Relaxed structures from a DFT study of CH3OH adsorbed on Rh(111) precovered with 9.9 CO per nm²

They can include metastable forms and reference structures, such as a clean host or a free molecule. Learned potentials proposed many of the starting structures, and made any amorphous part.

A slab (C11H4O11Rh64), relaxed in rev-vdW-DF2 with the first 32 atoms held:
90
Lattice="10.7803 0 0 -5.3901 9.336 0 0 0 25" pbc="T T F"
Rh 0 1.556 6
Rh 2.695 1.556 6
Rh 5.39 1.556 6
Rh 8.085 1.556 6
Rh -1.347 3.89 6
Rh 1.347 3.89 6
Rh 4.043 3.89 6
Rh 6.738 3.89 6
Rh -2.695 6.224 6
Rh 0 6.224 6
Rh 2.695 6.224 6
Rh 5.39 6.224 6
Rh -4.043 8.558 6
Rh -1.348 8.558 6
Rh 1.348 8.558 6
Rh 4.043 8.558 6
Rh 1.347 0.778 8.2
Rh 4.043 0.778 8.2
Rh 6.738 0.778 8.2
Rh 9.433 0.778 8.2
Rh 0 3.112 8.2
Rh 2.695 3.112 8.2
Rh 5.39 3.112 8.2
Rh 8.085 3.112 8.2
Rh -1.347 5.446 8.2
Rh 1.347 5.446 8.2
Rh 4.043 5.446 8.2
Rh 6.738 5.446 8.2
Rh -2.695 7.78 8.2
Rh 0 7.78 8.2
Rh 2.695 7.78 8.2
Rh 5.39 7.78 8.2
Rh 5.381 0.001 10.371
Rh 8.091 0 10.379
Rh 10.77 -0.001 10.375
Rh 1.339 2.343 10.382
Rh 4.035 2.338 10.355
Rh 6.737 2.34 10.38
Rh 9.419 2.337 10.357
Rh 0.007 4.661 10.383
Rh 2.678 4.664 10.383
Rh 5.398 4.665 10.369
Rh 8.076 4.668 10.377
Rh -1.357 7.011 10.373
Rh 1.337 7.011 10.357
Rh 4.04 7.013 10.367
Rh 6.727 7.008 10.356
Rh -2.692 9.33 10.371
Rh 0.001 1.556 12.619
Rh 2.679 1.554 12.63
Rh 5.397 1.551 12.624
Rh -1.345 3.9 12.617
Rh 1.371 3.907 12.613
Rh 4.027 3.902 12.586
Rh -2.693 6.221 12.64
Rh -0.008 6.214 12.63
Rh 2.697 6.215 12.58
Rh 5.371 6.22 12.583
Rh -4.044 8.57 12.639
Rh 1.346 8.573 12.621
Rh 8.082 1.555 12.654
Rh 6.7 3.91 12.664
Rh 4.041 8.524 12.669
Rh -1.349 8.56 12.658
C -1.352 2.341 14.028
C 4.013 2.336 14.011
C -4.042 7.01 14.026
C 1.331 6.982 14.008
C 1.327 0.817 14.085
C 6.755 0.811 14.09
C -1.338 5.443 14.081
C 6.636 3.951 14.514
C 4.031 8.463 14.52
C -1.359 8.564 14.512
O 1.224 3.825 14.828
H 0.415 3.372 15.149
O -1.274 2.389 15.218
O 4.062 2.379 15.193
O 1.396 7.005 15.19
O 6.65 6.96 15.204
O 1.325 0.817 15.265
O 6.732 0.793 15.268
O -1.338 5.433 15.261
H 2.883 4.774 15.607
O 6.613 3.963 15.662
O 4.028 8.442 15.667
O -1.365 8.563 15.659
C 1.989 4.265 15.98
H 2.28 3.388 16.571
H 1.383 4.964 16.569

A slab (C11H4O11Rh64), relaxed in rev-vdW-DF2 with the first 32 atoms held:
90
Lattice="10.7803 0 0 -5.3901 9.336 0 0 0 25" pbc="T T F"
Rh 0 1.556 6
Rh 2.695 1.556 6
Rh 5.39 1.556 6
Rh 8.085 1.556 6
Rh -1.347 3.89 6
Rh 1.347 3.89 6
Rh 4.043 3.89 6
Rh 6.738 3.89 6
Rh -2.695 6.224 6
Rh 0 6.224 6
Rh 2.695 6.224 6
Rh 5.39 6.224 6
Rh -4.043 8.558 6
Rh -1.348 8.558 6
Rh 1.348 8.558 6
Rh 4.043 8.558 6
Rh 1.347 0.778 8.2
Rh 4.043 0.778 8.2
Rh 6.738 0.778 8.2
Rh 9.433 0.778 8.2
Rh 0 3.112 8.2
Rh 2.695 3.112 8.2
Rh 5.39 3.112 8.2
Rh 8.085 3.112 8.2
Rh -1.347 5.446 8.2
Rh 1.347 5.446 8.2
Rh 4.043 5.446 8.2
Rh 6.738 5.446 8.2
Rh -2.695 7.78 8.2
Rh 0 7.78 8.2
Rh 2.695 7.78 8.2
Rh 5.39 7.78 8.2
Rh 5.382 0.001 10.371
Rh 1.339 2.35 10.38
Rh 4.038 2.342 10.361
Rh 6.736 2.346 10.382
Rh 9.418 2.337 10.36
Rh 0.008 4.663 10.38
Rh 2.682 4.673 10.386
Rh 5.391 4.672 10.373
Rh 8.072 4.668 10.373
Rh -1.357 7.013 10.375
Rh 1.34 7.014 10.369
Rh 4.039 7.011 10.362
Rh 6.726 7.007 10.364
Rh -2.692 9.332 10.37
Rh 2.695 9.334 10.363
Rh 5.388 9.332 10.357
Rh -0.004 1.548 12.63
Rh 2.671 1.561 12.626
Rh 5.378 1.564 12.59
Rh -1.349 3.899 12.611
Rh 1.366 3.913 12.607
Rh 4.023 3.892 12.582
Rh -2.692 6.226 12.624
Rh -0.016 6.221 12.621
Rh -4.04 8.583 12.649
Rh 4.042 8.553 12.555
Rh 8.084 1.548 12.675
Rh 6.698 3.904 12.66
Rh 2.68 6.227 12.678
Rh 5.386 6.234 12.676
Rh -1.346 8.576 12.668
Rh 1.338 8.591 12.653
C -1.338 2.317 14.039
C 4.006 2.353 13.995
C 4.034 7.04 14.024
C 1.253 0.763 14.099
C -1.338 5.411 14.077
C 1.218 6.992 14.062
C -3.905 7.054 14.073
C 7.021 0.634 14.154
C 6.63 3.949 14.512
C -1.329 8.634 14.522
O 1.235 3.811 14.824
H 0.431 3.352 15.146
O -1.259 2.391 15.225
O 4.087 2.363 15.176
O 1.201 7.018 15.241
O 4.04 7.175 15.199
O 6.916 0.686 15.32
O 1.284 0.791 15.276
O -1.344 5.41 15.255
O -3.905 7.032 15.25
H 2.875 4.795 15.613
O 6.607 3.969 15.659
O -1.32 8.665 15.667
C 1.99 4.267 15.979
H 2.295 3.395 16.571
H 1.368 4.954 16.566

A slab (C11H4O11Rh64), relaxed in rev-vdW-DF2 with the first 32 atoms held:
90
Lattice="10.7803 0 0 -5.3901 9.336 0 0 0 25" pbc="T T F"
Rh 0 1.556 6
Rh 2.695 1.556 6
Rh 5.39 1.556 6
Rh 8.085 1.556 6
Rh -1.347 3.89 6
Rh 1.347 3.89 6
Rh 4.043 3.89 6
Rh 6.738 3.89 6
Rh -2.695 6.224 6
Rh 0 6.224 6
Rh 2.695 6.224 6
Rh 5.39 6.224 6
Rh -4.043 8.558 6
Rh -1.348 8.558 6
Rh 1.348 8.558 6
Rh 4.043 8.558 6
Rh 1.347 0.778 8.2
Rh 4.043 0.778 8.2
Rh 6.738 0.778 8.2
Rh 9.433 0.778 8.2
Rh 0 3.112 8.2
Rh 2.695 3.112 8.2
Rh 5.39 3.112 8.2
Rh 8.085 3.112 8.2
Rh -1.347 5.446 8.2
Rh 1.347 5.446 8.2
Rh 4.043 5.446 8.2
Rh 6.738 5.446 8.2
Rh -2.695 7.78 8.2
Rh 0 7.78 8.2
Rh 2.695 7.78 8.2
Rh 5.39 7.78 8.2
Rh 5.389 0.002 10.374
Rh 1.341 2.342 10.387
Rh 4.038 2.337 10.352
Rh 6.735 2.334 10.374
Rh 9.418 2.34 10.354
Rh 0.002 4.667 10.38
Rh 2.684 4.669 10.387
Rh 5.393 4.672 10.37
Rh 8.072 4.668 10.381
Rh -1.354 7.013 10.381
Rh 1.335 7.012 10.354
Rh 4.043 7.011 10.372
Rh 6.733 7.005 10.353
Rh -2.697 9.332 10.37
Rh 2.702 9.332 10.379
Rh 5.382 9.331 10.372
Rh 0.007 1.558 12.632
Rh 2.688 1.562 12.585
Rh 5.382 1.561 12.577
Rh 8.077 1.558 12.641
Rh -1.341 3.892 12.615
Rh 1.383 3.87 12.622
Rh 4.034 3.893 12.585
Rh 0.001 6.217 12.615
Rh 2.696 6.217 12.632
Rh 5.392 6.223 12.624
Rh -4.041 8.556 12.623
Rh 1.342 8.565 12.641
Rh 6.702 3.876 12.677
Rh -2.685 6.218 12.652
Rh -1.353 8.596 12.677
Rh 4.041 8.559 12.659
C 1.315 0.802 14.046
C 4.004 5.461 14.046
C 6.748 0.772 14.058
C -1.329 2.35 14.055
C -1.37 5.459 14.054
C -4.024 6.991 14.067
C 1.343 6.978 14.055
C 6.63 3.841 14.525
C 4.032 8.563 14.513
C -1.358 8.676 14.525
O 1.223 3.961 14.836
O 1.378 0.781 15.224
O 6.656 0.826 15.233
O -1.33 2.36 15.237
H 0.42 4.425 15.151
O -1.286 5.41 15.24
O 4.053 5.416 15.225
O -4.043 7.002 15.246
O 1.333 6.973 15.237
H 2.87 3.005 15.635
O 6.608 3.83 15.673
O 4.027 8.566 15.659
O -1.36 8.7 15.673
C 1.976 3.523 15.997
H 1.359 2.831 16.584
H 2.268 4.4 16.587
